Relaxed crystal structures

Mn(NH3)2Cl2 (C2/m), relaxed in r2SCAN+rVV10:
{"group": "C2/m", "cell": {"a": 8.086, "b": 8.024, "c": 3.788, "beta": 90.73}, "sites": [["Mn", "2a", 0, 0, 0], ["N", "4i", 0.269, 0, 0.0081], ["H", "4i", 0.3196, 0, 0.7639], ["H", "8j", 0.1826, 0.3984, 0.8656], ["Cl", "4h", 0, 0.2204, 0.5]]}

Mn(NH3)O (P21/m), relaxed in r2SCAN+rVV10:
{"group": "P2_1/m", "cell": {"a": 6.176, "b": 3.45, "c": 5.26, "beta": 107.82}, "sites": [["Mn", "2e", 0.1614, 0.25, 0.945], ["O", "2e", 0.8088, 0.25, 0.8505], ["N", "2e", 0.3113, 0.25, 0.6299], ["H", "2e", 0.4866, 0.25, 0.7086], ["H", "4f", 0.2701, 0.0211, 0.4992]]}

Mn(NH3)Te (P21/m), relaxed in r2SCAN+rVV10:
{"group": "P2_1/m", "cell": {"a": 7.646, "b": 4.467, "c": 6.216, "beta": 99.29}, "sites": [["Mn", "2e", 0.1295, 0.25, 0.957], ["Te", "2e", 0.7796, 0.25, 0.8001], ["N", "2e", 0.2778, 0.25, 0.696], ["H", "2e", 0.4115, 0.25, 0.7494], ["H", "4f", 0.2529, 0.069, 0.595]]}

Mn(NH3)2Br2 (C2/m), relaxed in r2SCAN+rVV10:
{"group": "C2/m", "cell": {"a": 8.356, "b": 8.31, "c": 3.984, "beta": 90.65}, "sites": [["Mn", "2a", 0, 0, 0], ["N", "4i", 0.2589, 0, 0.0048], ["H", "4i", 0.3075, 0, 0.7717], ["H", "8j", 0.1939, 0.402, 0.8752], ["Br", "4h", 0, 0.2281, 0.5]]}

Mn(NH3)S (P21/m), relaxed in r2SCAN:
{"group": "P2_1/m", "cell": {"a": 7.047, "b": 4.058, "c": 5.77, "beta": 99.09}, "sites": [["Mn", "2e", 0.1371, 0.25, 0.949], ["S", "2e", 0.7986, 0.25, 0.8287], ["N", "2e", 0.2993, 0.25, 0.6651], ["H", "2e", 0.4441, 0.25, 0.7238], ["H", "4f", 0.272, 0.0523, 0.555]]}
